Relaxed surfaces of CuBi (Pmma)

Miller indices refer to the conventional cell with roughly a = 5.2 Å, b = 4.2 Å, c = 7.9 Å. A slab's termination, or an adsorbate's site, needn't be the most stable one. Unless it was free, the lattice is the bulk crystal's, which may come from another functional.

A (001) slab (8 Bi and 8 Cu atoms), relaxed in r2SCAN:
16
Lattice="4.225 0 0 0 5.1673 0 0 0 27.4029" pbc="T T F"
Bi 0 3.876 7.101
Bi 2.112 1.292 7.554
Cu 2.112 3.876 8.959
Cu 0 0.003 9.577
Cu 0 2.581 9.577
Cu 2.112 1.292 10.217
Bi 2.112 3.876 11.632
Bi 0 1.292 12.079
Bi 0 3.876 15.324
Bi 2.112 1.292 15.771
Cu 2.112 3.876 17.186
Cu 0 2.587 17.826
Cu 0 5.164 17.826
Cu 2.112 1.292 18.444
Bi 2.112 3.876 19.848
Bi 0 1.292 20.302

A (001) slab with O added as an adsorbate (16 Bi, 16 Cu and 1 O atoms), relaxed in r2SCAN with the first 16 atoms held:
33
Lattice="4.225 5.1673 0 -4.225 5.1673 0 0 0 27.4029" pbc="T T F"
Bi 0 3.876 5.851
Bi 0 9.043 5.851
Bi -2.112 6.459 6.304
Bi 2.112 6.459 6.304
Cu -2.112 3.876 7.709
Cu 2.112 3.876 7.709
Cu 0 0.003 8.327
Cu 0 2.581 8.327
Cu 0 5.17 8.327
Cu 0 7.748 8.327
Cu -2.112 6.459 8.967
Cu 2.112 6.459 8.967
Bi -2.112 3.876 10.382
Bi 2.112 3.876 10.382
Bi 0 1.292 10.829
Bi 0 6.459 10.829
Bi 0.075 3.876 14.043
Bi -0.104 9.043 14.166
Bi -2.232 6.358 14.598
Bi 1.993 6.56 14.598
Cu -2.015 3.876 15.907
Cu 2.146 3.876 16.133
Cu -0.041 2.469 16.428
Cu -0.041 5.282 16.428
Cu -4.069 5.154 16.621
Cu 0.156 7.764 16.621
Cu 2.162 6.251 17.283
Cu -2.063 6.667 17.283
Bi -2.15 3.876 18.576
Bi 1.188 3.876 18.718
Bi -0.207 0.763 19.225
Bi -0.207 6.988 19.225
O 3.125 3.876 19.764

A (001) slab with O added as an adsorbate (16 Bi, 16 Cu and 1 O atoms), relaxed in r2SCAN with the first 16 atoms held:
33
Lattice="4.225 5.1673 0 -4.225 5.1673 0 0 0 27.4029" pbc="T T F"
Bi 0 3.876 5.851
Bi 0 9.043 5.851
Bi -2.112 6.459 6.304
Bi 2.112 6.459 6.304
Cu -2.112 3.876 7.709
Cu 2.112 3.876 7.709
Cu 0 0.003 8.327
Cu 0 2.581 8.327
Cu 0 5.17 8.327
Cu 0 7.748 8.327
Cu -2.112 6.459 8.967
Cu 2.112 6.459 8.967
Bi -2.112 3.876 10.382
Bi 2.112 3.876 10.382
Bi 0 1.292 10.829
Bi 0 6.459 10.829
Bi 0 3.876 14.133
Bi 0 9.043 14.133
Bi -2.112 6.459 14.51
Bi 2.112 6.459 14.68
Cu 2.112 3.832 15.972
Cu -2.112 3.919 15.972
Cu -0.003 2.596 16.686
Cu 0.003 5.155 16.686
Cu 0.003 7.763 16.686
Cu -0.003 10.322 16.686
Cu -2.112 6.459 17.132
Cu 2.112 6.459 17.275
Bi 2.112 3.766 18.626
Bi -2.112 3.985 18.626
Bi 0.176 1.292 19.209
Bi -0.176 6.459 19.209
O 2.112 6.459 19.269

A (001) slab with O added as an adsorbate (16 Bi, 16 Cu and 1 O atoms), relaxed in r2SCAN with the first 16 atoms held:
33
Lattice="4.225 5.1673 0 -4.225 5.1673 0 0 0 27.4029" pbc="T T F"
Bi 0 3.876 5.851
Bi 0 9.043 5.851
Bi -2.112 6.459 6.304
Bi 2.112 6.459 6.304
Cu -2.112 3.876 7.709
Cu 2.112 3.876 7.709
Cu 0 0.003 8.327
Cu 0 2.581 8.327
Cu 0 5.17 8.327
Cu 0 7.748 8.327
Cu -2.112 6.459 8.967
Cu 2.112 6.459 8.967
Bi -2.112 3.876 10.382
Bi 2.112 3.876 10.382
Bi 0 1.292 10.829
Bi 0 6.459 10.829
Bi 0.001 3.911 14.085
Bi -0.002 9.164 14.116
Bi -2.083 6.577 14.583
Bi 2.086 6.581 14.582
Cu -2.083 3.944 16.022
Cu 2.08 3.945 16.023
Cu -0.002 5.288 16.498
Cu 0 7.802 16.513
Cu 0 0.067 16.559
Cu -0.001 2.613 16.575
Cu -2.079 6.515 17.28
Cu 2.078 6.516 17.279
Bi -2.056 4.027 18.71
Bi 2.072 4.03 18.709
Bi 0.001 1.265 19.066
Bi 0 6.705 19.164
O 0.01 4.526 19.563

A (001) slab (16 Bi and 16 Cu atoms), relaxed in r2SCAN with the first 16 atoms held:
32
Lattice="4.225 5.1673 0 -4.225 5.1673 0 0 0 27.4029" pbc="T T F"
Bi 0 3.876 5.851
Bi 0 9.043 5.851
Bi -2.112 6.459 6.304
Bi 2.112 6.459 6.304
Cu -2.112 3.876 7.709
Cu 2.112 3.876 7.709
Cu 0 0.003 8.327
Cu 0 2.581 8.327
Cu 0 5.17 8.327
Cu 0 7.748 8.327
Cu -2.112 6.459 8.967
Cu 2.112 6.459 8.967
Bi -2.112 3.876 10.382
Bi 2.112 3.876 10.382
Bi 0 1.292 10.829
Bi 0 6.459 10.829
Bi 0.149 3.876 14.137
Bi 0.146 9.043 14.137
Bi -2.152 6.456 14.552
Bi 2.073 6.463 14.552
Cu -1.844 3.876 16.018
Cu 2.38 3.876 16.017
Cu 0.272 2.585 16.624
Cu -3.955 5.166 16.623
Cu 0.272 5.166 16.624
Cu 0.27 7.753 16.623
Cu -1.844 6.458 17.218
Cu 2.381 6.461 17.218
Bi -2.147 3.876 18.677
Bi 2.079 3.876 18.677
Bi 0.15 1.291 19.09
Bi 0.15 6.46 19.09

A (001) slab with OH added as an adsorbate (16 Bi, 16 Cu, 1 H and 1 O atoms), relaxed in r2SCAN with the first 16 atoms held:
34
Lattice="4.225 5.1673 0 -4.225 5.1673 0 0 0 27.4029" pbc="T T F"
Bi 0 3.876 5.851
Bi 0 9.043 5.851
Bi -2.112 6.459 6.304
Bi 2.112 6.459 6.304
Cu -2.112 3.876 7.709
Cu 2.112 3.876 7.709
Cu 0 0.003 8.327
Cu 0 2.581 8.327
Cu 0 5.17 8.327
Cu 0 7.748 8.327
Cu -2.112 6.459 8.967
Cu 2.112 6.459 8.967
Bi -2.112 3.876 10.382
Bi 2.112 3.876 10.382
Bi 0 1.292 10.829
Bi 0 6.459 10.829
Bi 0.018 3.886 14.096
Bi 0.019 9.055 14.139
Bi -2.065 6.456 14.618
Bi 2.158 6.486 14.621
Cu -2.133 3.889 16.025
Cu 2.153 3.885 16.005
Cu 0.006 0.053 16.558
Cu 0.01 2.604 16.588
Cu 0.012 5.168 16.589
Cu 0.009 7.717 16.552
Cu -2.104 6.464 17.303
Cu 2.123 6.475 17.306
Bi -1.644 3.887 18.693
Bi 1.681 3.887 18.677
Bi 0.016 1.097 19.11
Bi 0.015 6.678 19.108
O -0.008 9.056 20.04
H -0.029 9.056 21.006

A (001) slab with O added as an adsorbate (8 Bi, 8 Cu and 1 O atoms), relaxed in RPBE with the first 10 atoms held:
17
Lattice="4.225 5.1673 0 -4.225 5.1673 0 0 0 19.645" pbc="T T F"
Bi 0 3.876 5.99
Bi 0 9.043 5.99
Bi -2.112 6.459 6.473
Bi 2.112 6.459 6.473
Cu -2.112 3.876 7.923
Cu 2.112 3.876 7.923
Cu 0 0 8.572
Cu 0 2.584 8.572
Cu 0 5.167 8.572
Cu 0 7.751 8.572
Cu -2.102 6.412 9.288
Cu 2.123 6.507 9.288
Bi 2.42 3.876 10.697
Bi -2.727 3.876 10.769
Bi -0.023 1.749 11.258
Bi -0.023 6.002 11.258
O -0.728 3.876 11.917

A (001) slab with H added as an adsorbate (16 Bi, 16 Cu and 1 H atoms), relaxed in r2SCAN with the first 16 atoms held:
33
Lattice="4.225 5.1673 0 -4.225 5.1673 0 0 0 27.4029" pbc="T T F"
Bi 0 3.876 5.851
Bi 0 9.043 5.851
Bi -2.112 6.459 6.304
Bi 2.112 6.459 6.304
Cu -2.112 3.876 7.709
Cu 2.112 3.876 7.709
Cu 0 0.003 8.327
Cu 0 2.581 8.327
Cu 0 5.17 8.327
Cu 0 7.748 8.327
Cu -2.112 6.459 8.967
Cu 2.112 6.459 8.967
Bi -2.112 3.876 10.382
Bi 2.112 3.876 10.382
Bi 0 1.292 10.829
Bi 0 6.459 10.829
Bi 0.197 3.876 13.986
Bi 0.234 9.043 14.115
Bi 2.198 6.403 14.522
Bi -2.027 6.515 14.522
Cu 2.395 3.876 15.946
Cu -1.879 3.876 16.009
Cu 0.287 2.53 16.463
Cu 0.287 5.221 16.463
Cu -3.976 5.164 16.636
Cu 0.249 7.755 16.636
H -0.558 3.876 16.993
Cu 2.353 6.438 17.215
Cu -1.872 6.48 17.215
Bi 2.238 3.876 18.641
Bi -2.471 3.876 18.776
Bi 0.113 1.488 19.06
Bi 0.113 6.263 19.06

A (001) slab with H added as an adsorbate (16 Bi, 16 Cu and 1 H atoms), relaxed in r2SCAN with the first 16 atoms held:
33
Lattice="4.225 5.1673 0 -4.225 5.1673 0 0 0 27.4029" pbc="T T F"
Bi 0 3.876 5.851
Bi 0 9.043 5.851
Bi -2.112 6.459 6.304
Bi 2.112 6.459 6.304
Cu -2.112 3.876 7.709
Cu 2.112 3.876 7.709
Cu 0 0.003 8.327
Cu 0 2.581 8.327
Cu 0 5.17 8.327
Cu 0 7.748 8.327
Cu -2.112 6.459 8.967
Cu 2.112 6.459 8.967
Bi -2.112 3.876 10.382
Bi 2.112 3.876 10.382
Bi 0 1.292 10.829
Bi 0 6.459 10.829
Bi -0.027 3.868 14.11
Bi -0.026 9.01 14.112
Bi 2.13 6.429 14.524
Bi -2.138 6.433 14.608
Cu -2.151 3.84 15.969
Cu 2.074 3.865 15.97
Cu -0.035 2.566 16.635
Cu -0.044 5.14 16.641
Cu 4.19 5.147 16.629
Cu -0.044 7.739 16.646
Cu 2.072 6.437 17.162
Cu -2.151 6.44 17.266
Bi -2.131 3.699 18.617
Bi 2.094 4.006 18.618
H -2.15 6.434 18.861
Bi -0.134 1.272 19.156
Bi 0.073 6.438 19.151

A (001) slab with O2H added as an adsorbate (16 Bi, 16 Cu, 1 H and 2 O atoms), relaxed in r2SCAN with the first 16 atoms held:
35
Lattice="4.225 5.1673 0 -4.225 5.1673 0 0 0 27.4029" pbc="T T F"
Bi 0 3.876 5.851
Bi 0 9.043 5.851
Bi -2.112 6.459 6.304
Bi 2.112 6.459 6.304
Cu -2.112 3.876 7.709
Cu 2.112 3.876 7.709
Cu 0 0.003 8.327
Cu 0 2.581 8.327
Cu 0 5.17 8.327
Cu 0 7.748 8.327
Cu -2.112 6.459 8.967
Cu 2.112 6.459 8.967
Bi -2.112 3.876 10.382
Bi 2.112 3.876 10.382
Bi 0 1.292 10.829
Bi 0 6.459 10.829
Bi 0.017 3.874 14.094
Bi 0.022 9.04 14.136
Bi -2.101 6.458 14.61
Bi 2.126 6.456 14.609
Cu -2.116 3.872 16.014
Cu 2.162 3.874 15.996
Cu 0.019 0.038 16.554
Cu 0.029 2.59 16.594
Cu 0.029 5.156 16.595
Cu 0.019 7.707 16.553
Cu -2.089 6.44 17.296
Cu 2.136 6.472 17.296
Bi -1.656 3.873 18.683
Bi 1.681 3.874 18.665
Bi 0.023 1.075 19.111
Bi 0.023 6.67 19.11
O 0.033 9.041 20.105
O 0.608 9.041 21.444
H -0.19 9.045 21.988

A (001) slab (16 Bi and 16 Cu atoms), relaxed in r2SCAN with the first 16 atoms held:
32
Lattice="4.225 5.1673 0 -4.225 5.1673 0 0 0 27.4029" pbc="T T F"
Bi 0 3.876 5.851
Bi 0 9.043 5.851
Bi -2.112 6.459 6.304
Bi 2.112 6.459 6.304
Cu -2.112 3.876 7.709
Cu 2.112 3.876 7.709
Cu 0 0.003 8.327
Cu 0 2.581 8.327
Cu 0 5.17 8.327
Cu 0 7.748 8.327
Cu -2.112 6.459 8.967
Cu 2.112 6.459 8.967
Bi -2.112 3.876 10.382
Bi 2.112 3.876 10.382
Bi 0 1.292 10.829
Bi 0 6.459 10.829
Bi 0.011 3.869 14.128
Bi 0.01 9.036 14.124
Bi -2.113 6.453 14.548
Bi 2.112 6.453 14.548
Cu -2.097 3.869 15.987
Cu 2.126 3.869 15.988
Cu 0.015 2.58 16.619
Cu -4.21 5.16 16.609
Cu 0.014 5.158 16.619
Cu 0.015 7.745 16.609
Cu -2.098 6.452 17.226
Cu 2.127 6.453 17.226
Bi -2.095 3.869 18.658
Bi 2.118 3.869 18.658
Bi 0.012 1.273 19.081
Bi 0.012 6.464 19.081
